Relaxed surfaces of Ta3N2Au2 (P63/mmc)

Miller indices refer to the conventional cell with roughly a = 2.9 Å, c = 25.3 Å. A slab's termination, or an adsorbate's site, needn't be the most stable one. Unless it was free, the lattice is the bulk crystal's, which may come from another functional.

A (0001) slab (4 Au, 4 N and 6 Ta atoms), relaxed in r2SCAN:
14
Lattice="2.9503 0 0 -1.4751 2.555 0 0 0 37.8759" pbc="T T F"
Au 1.475 0.852 7.449
Ta 0 0 9.693
N 1.475 0.852 11.155
Ta 0 0 12.58
N 1.475 0.852 14.006
Ta 0 0 15.463
Au 1.475 0.852 17.714
Au 0 1.703 20.161
Ta 0 0 22.413
N 0 1.703 23.87
Ta 0 0 25.296
N 0 1.703 26.721
Ta 0 0 28.183
Au 0 1.703 30.427

A (0001) slab with H added as an adsorbate (28 Au, 1 H, 28 N and 42 Ta atoms), relaxed in r2SCAN with the first 49 atoms held:
99
Lattice="-1.4751 7.665 0 -7.3757 2.555 0 0 0 37.8759" pbc="T T F"
Au -1.475 0.852 6.199
Au -5.901 3.407 6.199
Au -2.95 3.407 6.199
Au -7.376 5.962 6.199
Au -4.425 5.962 6.199
Au -1.475 5.962 6.199
Au -5.901 8.517 6.199
Ta 0 0 8.443
Ta -4.425 2.555 8.443
Ta -1.475 2.555 8.443
Ta -5.901 5.11 8.443
Ta -2.95 5.11 8.443
Ta -7.376 7.665 8.443
Ta -4.425 7.665 8.443
N -1.475 0.852 9.905
N -5.901 3.407 9.905
N -2.95 3.407 9.905
N -7.376 5.962 9.905
N -4.425 5.962 9.905
N -1.475 5.962 9.905
N -5.901 8.517 9.905
Ta 0 0 11.33
Ta -4.425 2.555 11.33
Ta -1.475 2.555 11.33
Ta -5.901 5.11 11.33
Ta -2.95 5.11 11.33
Ta -7.376 7.665 11.33
Ta -4.425 7.665 11.33
N -1.475 0.852 12.756
N -5.901 3.407 12.756
N -2.95 3.407 12.756
N -7.376 5.962 12.756
N -4.425 5.962 12.756
N -1.475 5.962 12.756
N -5.901 8.517 12.756
Ta 0 0 14.213
Ta -4.425 2.555 14.213
Ta -1.475 2.555 14.213
Ta -5.901 5.11 14.213
Ta -2.95 5.11 14.213
Ta -7.376 7.665 14.213
Ta -4.425 7.665 14.213
Au -1.475 0.852 16.464
Au -5.901 3.407 16.464
Au -2.95 3.407 16.464
Au -7.376 5.962 16.464
Au -4.425 5.962 16.464
Au -1.475 5.962 16.464
Au -5.901 8.517 16.464
Au -2.952 1.677 18.903
Au -7.378 4.232 18.903
Au -4.427 4.232 18.904
Au -1.477 4.232 18.904
Au -5.903 6.787 18.903
Au -2.952 6.787 18.904
Au -7.377 9.342 18.903
Ta -4.428 2.528 21.155
Ta -1.478 2.528 21.154
Ta -5.903 5.083 21.154
Ta -2.953 5.083 21.156
Ta -7.378 7.638 21.155
Ta -4.428 7.638 21.155
Ta -1.478 7.637 21.154
N -2.953 1.674 22.611
N -7.378 4.23 22.609
N -4.426 4.23 22.613
N -1.478 4.232 22.613
N -5.903 6.786 22.611
N -2.954 6.784 22.613
N -7.377 9.34 22.611
Ta -4.426 2.526 24.037
Ta -1.478 2.527 24.034
Ta -5.902 5.081 24.033
Ta -2.953 5.081 24.041
Ta -7.378 7.638 24.037
Ta -4.429 7.635 24.037
Ta -1.478 7.636 24.034
N -2.951 1.672 25.462
N -7.378 4.229 25.461
N -4.428 4.227 25.467
N -1.475 4.23 25.466
N -5.906 6.784 25.462
N -2.955 6.786 25.467
N -7.378 9.342 25.462
Ta -4.427 2.53 26.928
Ta -1.471 2.516 26.907
Ta -5.914 5.079 26.906
Ta -7.383 7.634 26.928
Ta -4.425 7.633 26.928
Ta -1.473 7.646 26.908
Ta -2.952 5.08 26.95
Au -2.96 1.677 29.149
Au -7.377 9.329 29.149
Au -4.429 4.237 29.159
Au -1.483 4.222 29.16
Au -5.898 6.786 29.151
Au -2.947 6.779 29.158
Au -7.379 4.226 29.258
H -7.379 4.216 30.887

A (0001) slab with H added as an adsorbate (28 Au, 1 H, 28 N and 42 Ta atoms), relaxed in r2SCAN with the first 49 atoms held:
99
Lattice="-1.4751 7.665 0 -7.3757 2.555 0 0 0 37.8759" pbc="T T F"
Au -1.475 0.852 6.199
Au -5.901 3.407 6.199
Au -2.95 3.407 6.199
Au -7.376 5.962 6.199
Au -4.425 5.962 6.199
Au -1.475 5.962 6.199
Au -5.901 8.517 6.199
Ta 0 0 8.443
Ta -4.425 2.555 8.443
Ta -1.475 2.555 8.443
Ta -5.901 5.11 8.443
Ta -2.95 5.11 8.443
Ta -7.376 7.665 8.443
Ta -4.425 7.665 8.443
N -1.475 0.852 9.905
N -5.901 3.407 9.905
N -2.95 3.407 9.905
N -7.376 5.962 9.905
N -4.425 5.962 9.905
N -1.475 5.962 9.905
N -5.901 8.517 9.905
Ta 0 0 11.33
Ta -4.425 2.555 11.33
Ta -1.475 2.555 11.33
Ta -5.901 5.11 11.33
Ta -2.95 5.11 11.33
Ta -7.376 7.665 11.33
Ta -4.425 7.665 11.33
N -1.475 0.852 12.756
N -5.901 3.407 12.756
N -2.95 3.407 12.756
N -7.376 5.962 12.756
N -4.425 5.962 12.756
N -1.475 5.962 12.756
N -5.901 8.517 12.756
Ta 0 0 14.213
Ta -4.425 2.555 14.213
Ta -1.475 2.555 14.213
Ta -5.901 5.11 14.213
Ta -2.95 5.11 14.213
Ta -7.376 7.665 14.213
Ta -4.425 7.665 14.213
Au -1.475 0.852 16.464
Au -5.901 3.407 16.464
Au -2.95 3.407 16.464
Au -7.376 5.962 16.464
Au -4.425 5.962 16.464
Au -1.475 5.962 16.464
Au -5.901 8.517 16.464
Au -2.95 1.703 18.904
Au -7.376 4.259 18.904
Au -4.425 4.258 18.904
Au -1.475 4.258 18.903
Au -5.9 6.813 18.903
Au -2.95 6.813 18.904
Au -7.376 9.369 18.903
Ta 0 0 21.155
Ta -4.425 2.555 21.155
Ta -1.475 2.555 21.155
Ta -5.9 5.11 21.155
Ta -2.95 5.11 21.155
Ta -7.376 7.665 21.154
Ta -4.425 7.665 21.155
N -2.951 1.704 22.611
N -7.375 4.259 22.611
N -4.425 4.258 22.613
N -1.475 4.259 22.611
N -5.901 6.813 22.611
N -2.95 6.813 22.611
N -7.375 9.368 22.611
Ta -7.375 2.554 24.036
Ta -4.425 2.556 24.038
Ta -1.475 2.556 24.036
Ta -5.9 5.109 24.038
Ta -2.951 5.11 24.038
Ta -7.376 7.665 24.036
Ta -4.427 7.665 24.036
N -2.951 1.707 25.467
N -7.372 4.257 25.467
N -4.425 4.258 25.464
N -1.472 4.261 25.46
N -5.905 6.814 25.46
N -2.953 6.811 25.467
N -7.374 9.365 25.46
Ta -4.418 2.556 26.934
Ta -1.474 2.566 26.911
Ta -5.903 5.103 26.934
Ta -2.955 5.116 26.934
Ta -7.376 7.665 26.93
Ta -4.436 7.66 26.911
Ta -8.841 10.214 26.911
Au -2.93 1.696 29.157
Au -7.392 4.245 29.157
Au -4.425 4.258 29.189
Au -1.477 4.29 29.175
Au -5.927 6.796 29.175
Au -2.954 6.835 29.157
Au -7.348 9.354 29.175
H -1.475 0.852 30.276
